Relaxed surfaces of Ta3AlN (Cmcm)

Miller indices refer to the conventional cell with roughly a = 3.2 Å, b = 10.9 Å, c = 8.5 Å. A slab's termination, or an adsorbate's site, needn't be the most stable one. Unless it was free, the lattice is the bulk crystal's, which may come from another functional.

A (130) slab (8 Al, 8 N and 24 Ta atoms), relaxed in r2SCAN:
40
Lattice="7.194 0 0 0 8.4197 0 0 0 23.1491" pbc="T T F"
Al 2.13 6.315 7.204
N 5.118 0.042 7.89
N 5.118 4.168 7.89
Ta 4.79 6.315 7.943
Ta 7.174 4.709 7.986
Ta 7.174 7.921 7.986
Al 0.973 2.105 8.109
Ta 3.056 0.332 8.274
Ta 3.056 3.877 8.274
Ta 5.486 2.105 8.422
Ta 2.443 6.315 9.972
Al 6.986 6.315 10.03
Ta 5.001 4.507 10.193
Ta 5.001 8.122 10.193
N 2.884 4.244 10.405
N 2.884 8.386 10.405
Ta 0.773 0.425 10.572
Ta 3.182 2.105 10.554
Ta 0.773 3.785 10.572
Al 5.898 2.105 11.008
Al 5.111 6.315 12.141
Ta 3.041 4.635 12.577
Ta 0.632 6.315 12.595
Ta 3.041 7.995 12.577
N 0.931 0.034 12.745
N 0.931 4.176 12.745
Ta 6.008 0.297 12.956
Ta 6.008 3.913 12.956
Al 4.023 2.105 13.119
Ta 1.371 2.105 13.177
Ta 5.523 6.315 14.727
Ta 0.758 4.542 14.875
Ta 0.758 8.087 14.875
Al 2.842 6.315 15.04
Ta 3.835 0.499 15.163
Ta 6.219 2.105 15.206
Ta 3.835 3.711 15.163
N 5.891 4.251 15.26
N 5.891 8.378 15.26
Al 1.685 2.105 15.945

A (130) slab with H added as an adsorbate (8 Al, 1 H, 8 N and 24 Ta atoms), relaxed in r2SCAN with the first 20 atoms held:
41
Lattice="7.194 0 0 0 8.4197 0 0 0 23.1491" pbc="T T F"
Al 2.13 6.315 5.954
N 5.118 0.042 6.64
N 5.118 4.168 6.64
Ta 7.174 4.709 6.736
Ta 4.79 6.315 6.693
Ta 7.174 7.921 6.736
Al 0.973 2.105 6.859
Ta 3.056 0.332 7.024
Ta 3.056 3.877 7.024
Ta 5.486 2.105 7.172
Ta 2.443 6.315 8.722
Al 6.986 6.315 8.78
Ta 5.001 4.507 8.943
Ta 5.001 8.122 8.943
N 2.884 4.244 9.155
N 2.884 8.386 9.155
Ta 0.773 0.425 9.322
Ta 3.182 2.105 9.304
Ta 0.773 3.785 9.322
Al 5.898 2.105 9.758
Al 5.112 6.315 10.88
Ta 3.039 4.643 11.331
Ta 3.039 7.987 11.331
Ta 0.636 6.315 11.355
N 0.921 0.039 11.497
N 0.921 4.171 11.497
Ta 5.996 0.311 11.708
Ta 5.996 3.899 11.708
Ta 1.367 2.105 11.918
Al 4.011 2.105 11.874
Ta 5.493 6.315 13.454
Ta 0.758 4.537 13.632
Ta 0.758 8.092 13.632
Al 2.825 6.315 13.781
Ta 3.823 0.482 13.935
Ta 3.823 3.728 13.935
Ta 6.191 2.105 13.961
N 5.897 4.274 13.992
N 5.897 8.355 13.992
Al 1.627 2.105 14.679
H 4.45 2.105 14.95

A (130) slab with H added as an adsorbate (8 Al, 1 H, 8 N and 24 Ta atoms), relaxed in r2SCAN with the first 20 atoms held:
41
Lattice="7.194 0 0 0 8.4197 0 0 0 23.1491" pbc="T T F"
Al 2.13 6.315 5.954
N 5.118 0.042 6.64
N 5.118 4.168 6.64
Ta 7.174 4.709 6.736
Ta 4.79 6.315 6.693
Ta 7.174 7.921 6.736
Al 0.973 2.105 6.859
Ta 3.056 0.332 7.024
Ta 3.056 3.877 7.024
Ta 5.486 2.105 7.172
Ta 2.443 6.315 8.722
Al 6.986 6.315 8.78
Ta 5.001 4.507 8.943
Ta 5.001 8.122 8.943
N 2.884 4.244 9.155
N 2.884 8.386 9.155
Ta 0.773 0.425 9.322
Ta 3.182 2.105 9.304
Ta 0.773 3.785 9.322
Al 5.898 2.105 9.758
Al 5.103 6.317 10.884
Ta 3.037 4.637 11.32
Ta 3.033 7.987 11.337
Ta 0.629 6.318 11.351
N 0.922 0.037 11.509
N 0.923 4.173 11.487
Ta 6 0.307 11.701
Ta 5.995 3.91 11.695
Ta 1.362 2.108 11.93
Al 4.015 2.103 11.878
Ta 5.508 6.325 13.463
Ta 0.742 4.563 13.612
Ta 0.77 8.087 13.648
Al 2.842 6.284 13.757
Ta 3.823 0.5 13.935
Ta 6.208 2.112 13.924
Ta 3.836 3.717 13.919
N 5.883 4.262 14
N 5.888 8.379 13.99
Al 1.666 2.19 14.686
H 2.134 0.292 14.917

A (130) slab with S added as an adsorbate (8 Al, 8 N, 1 S and 24 Ta atoms), relaxed in r2SCAN with the first 20 atoms held:
41
Lattice="7.194 0 0 0 8.4197 0 0 0 23.1491" pbc="T T F"
Al 2.13 6.315 5.954
N 5.118 0.042 6.64
N 5.118 4.168 6.64
Ta 7.174 4.709 6.736
Ta 4.79 6.315 6.693
Ta 7.174 7.921 6.736
Al 0.973 2.105 6.859
Ta 3.056 0.332 7.024
Ta 3.056 3.877 7.024
Ta 5.486 2.105 7.172
Ta 2.443 6.315 8.722
Al 6.986 6.315 8.78
Ta 5.001 4.507 8.943
Ta 5.001 8.122 8.943
N 2.884 4.244 9.155
N 2.884 8.386 9.155
Ta 0.773 0.425 9.322
Ta 3.182 2.105 9.304
Ta 0.773 3.785 9.322
Al 5.898 2.105 9.758
Al 5.108 6.315 10.873
Ta 3.029 4.652 11.315
Ta 3.029 7.977 11.315
Ta 0.635 6.315 11.356
N 0.906 0.045 11.494
N 0.906 4.164 11.493
Ta 5.982 0.31 11.698
Ta 5.982 3.9 11.698
Al 4.001 2.105 11.902
Ta 1.367 2.105 11.956
Ta 5.472 6.315 13.443
Ta 0.751 4.487 13.629
Ta 0.751 8.141 13.629
Al 2.795 6.315 13.743
Ta 3.789 0.453 13.95
Ta 6.138 2.105 14.035
Ta 3.79 3.758 13.95
N 5.891 4.291 13.967
N 5.891 8.338 13.967
Al 1.601 2.105 14.704
S 4.299 2.106 15.769

A (130) slab with S added as an adsorbate (8 Al, 8 N, 1 S and 24 Ta atoms), relaxed in r2SCAN with the first 20 atoms held:
41
Lattice="7.194 0 0 0 8.4197 0 0 0 23.1491" pbc="T T F"
Al 2.13 6.315 5.954
N 5.118 0.042 6.64
N 5.118 4.168 6.64
Ta 7.174 4.709 6.736
Ta 4.79 6.315 6.693
Ta 7.174 7.921 6.736
Al 0.973 2.105 6.859
Ta 3.056 0.332 7.024
Ta 3.056 3.877 7.024
Ta 5.486 2.105 7.172
Ta 2.443 6.315 8.722
Al 6.986 6.315 8.78
Ta 5.001 4.507 8.943
Ta 5.001 8.122 8.943
N 2.884 4.244 9.155
N 2.884 8.386 9.155
Ta 0.773 0.425 9.322
Ta 3.182 2.105 9.304
Ta 0.773 3.785 9.322
Al 5.898 2.105 9.758
Al 5.12 6.315 10.957
Ta 3.039 4.615 11.306
Ta 0.645 6.315 11.348
Ta 3.039 8.015 11.306
N 0.945 0.033 11.509
N 0.945 4.177 11.509
Ta 6.044 0.291 11.711
Ta 6.044 3.919 11.71
Al 4.043 2.105 11.829
Ta 1.39 2.105 11.934
Ta 5.626 6.315 13.601
Ta 0.826 4.543 13.694
Al 2.938 6.315 13.726
Ta 0.826 8.087 13.694
Ta 3.856 0.511 13.882
Ta 3.856 3.699 13.882
N 5.885 0.057 13.967
Ta 6.318 2.105 14.008
N 5.885 4.153 13.967
Al 1.738 2.105 14.721
S 0.217 6.315 15.325

A (130) slab with F added as an adsorbate (8 Al, 1 F, 8 N and 24 Ta atoms), relaxed in r2SCAN with the first 20 atoms held:
41
Lattice="7.194 0 0 0 8.4197 0 0 0 23.1491" pbc="T T F"
Al 2.13 6.315 5.954
N 5.118 0.042 6.64
N 5.118 4.168 6.64
Ta 7.174 4.709 6.736
Ta 4.79 6.315 6.693
Ta 7.174 7.921 6.736
Al 0.973 2.105 6.859
Ta 3.056 0.332 7.024
Ta 3.056 3.877 7.024
Ta 5.486 2.105 7.172
Ta 2.443 6.315 8.722
Al 6.986 6.315 8.78
Ta 5.001 4.507 8.943
Ta 5.001 8.122 8.943
N 2.884 4.244 9.155
N 2.884 8.386 9.155
Ta 0.773 0.425 9.322
Ta 3.182 2.105 9.304
Ta 0.773 3.785 9.322
Al 5.898 2.105 9.758
Al 5.103 6.315 10.908
Ta 3.043 4.625 11.322
Ta 0.61 6.315 11.299
Ta 3.043 8.004 11.322
N 0.934 0.038 11.487
N 0.934 4.172 11.487
Ta 6.011 0.312 11.721
Ta 6.011 3.897 11.721
Al 4.014 2.105 11.876
Ta 1.358 2.105 11.961
Ta 5.536 6.315 13.511
Ta 0.794 4.682 13.577
Ta 0.794 7.948 13.577
Ta 3.879 0.468 13.907
Ta 3.879 3.742 13.907
Al 2.901 6.315 13.916
Ta 6.216 2.105 13.982
N 5.961 4.265 14.015
N 5.961 8.365 14.015
Al 1.779 2.105 14.709
F 0.236 2.105 15.732

A (130) slab with F added as an adsorbate (8 Al, 1 F, 8 N and 24 Ta atoms), relaxed in r2SCAN with the first 20 atoms held:
41
Lattice="7.194 0 0 0 8.4197 0 0 0 23.1491" pbc="T T F"
Al 2.13 6.315 5.954
N 5.118 0.042 6.64
N 5.118 4.168 6.64
Ta 7.174 4.709 6.736
Ta 4.79 6.315 6.693
Ta 7.174 7.921 6.736
Al 0.973 2.105 6.859
Ta 3.056 0.332 7.024
Ta 3.056 3.877 7.024
Ta 5.486 2.105 7.172
Ta 2.443 6.315 8.722
Al 6.986 6.315 8.78
Ta 5.001 4.507 8.943
Ta 5.001 8.122 8.943
N 2.884 4.244 9.155
N 2.884 8.386 9.155
Ta 0.773 0.425 9.322
Ta 3.182 2.105 9.304
Ta 0.773 3.785 9.322
Al 5.898 2.105 9.758
Al 5.106 6.315 10.874
Ta 3.032 4.646 11.332
Ta 3.032 7.983 11.332
Ta 0.632 6.315 11.363
N 0.911 0.038 11.494
N 0.911 4.172 11.494
Ta 5.983 0.311 11.703
Ta 5.983 3.899 11.703
Ta 1.347 2.105 11.901
Al 3.996 2.105 11.896
Ta 5.472 6.315 13.442
Ta 0.751 4.515 13.628
Ta 0.751 8.114 13.628
Al 2.804 6.315 13.748
Ta 6.183 2.105 13.947
Ta 3.802 0.467 13.95
Ta 3.802 3.743 13.95
N 5.882 4.286 13.994
N 5.882 8.344 13.994
Al 1.582 2.105 14.664
F 4.623 2.105 15.411

A (130) slab with F added as an adsorbate (8 Al, 1 F, 8 N and 24 Ta atoms), relaxed in r2SCAN with the first 20 atoms held:
41
Lattice="7.194 0 0 0 8.4197 0 0 0 23.1491" pbc="T T F"
Al 2.13 6.315 5.954
N 5.118 0.042 6.64
N 5.118 4.168 6.64
Ta 7.174 4.709 6.736
Ta 4.79 6.315 6.693
Ta 7.174 7.921 6.736
Al 0.973 2.105 6.859
Ta 3.056 0.332 7.024
Ta 3.056 3.877 7.024
Ta 5.486 2.105 7.172
Ta 2.443 6.315 8.722
Al 6.986 6.315 8.78
Ta 5.001 4.507 8.943
Ta 5.001 8.122 8.943
N 2.884 4.244 9.155
N 2.884 8.386 9.155
Ta 0.773 0.425 9.322
Ta 3.182 2.105 9.304
Ta 0.773 3.785 9.322
Al 5.898 2.105 9.758
Al 5.091 6.319 10.881
Ta 3.024 4.641 11.333
Ta 0.613 6.334 11.345
Ta 3.025 7.98 11.305
N 0.903 0.05 11.486
N 0.895 4.192 11.496
Ta 5.967 0.301 11.701
Ta 5.96 3.906 11.679
Ta 1.325 2.117 11.9
Al 3.978 2.06 11.953
Ta 5.498 6.339 13.451
Ta 0.739 4.568 13.613
Ta 0.756 8.133 13.624
Al 2.819 6.326 13.747
Ta 6.195 2.122 13.913
Ta 3.806 3.765 13.911
N 5.872 4.281 13.978
N 5.912 8.387 13.976
Ta 3.816 0.481 14.226
Al 1.627 2.185 14.671
F 3.923 0.148 16.082
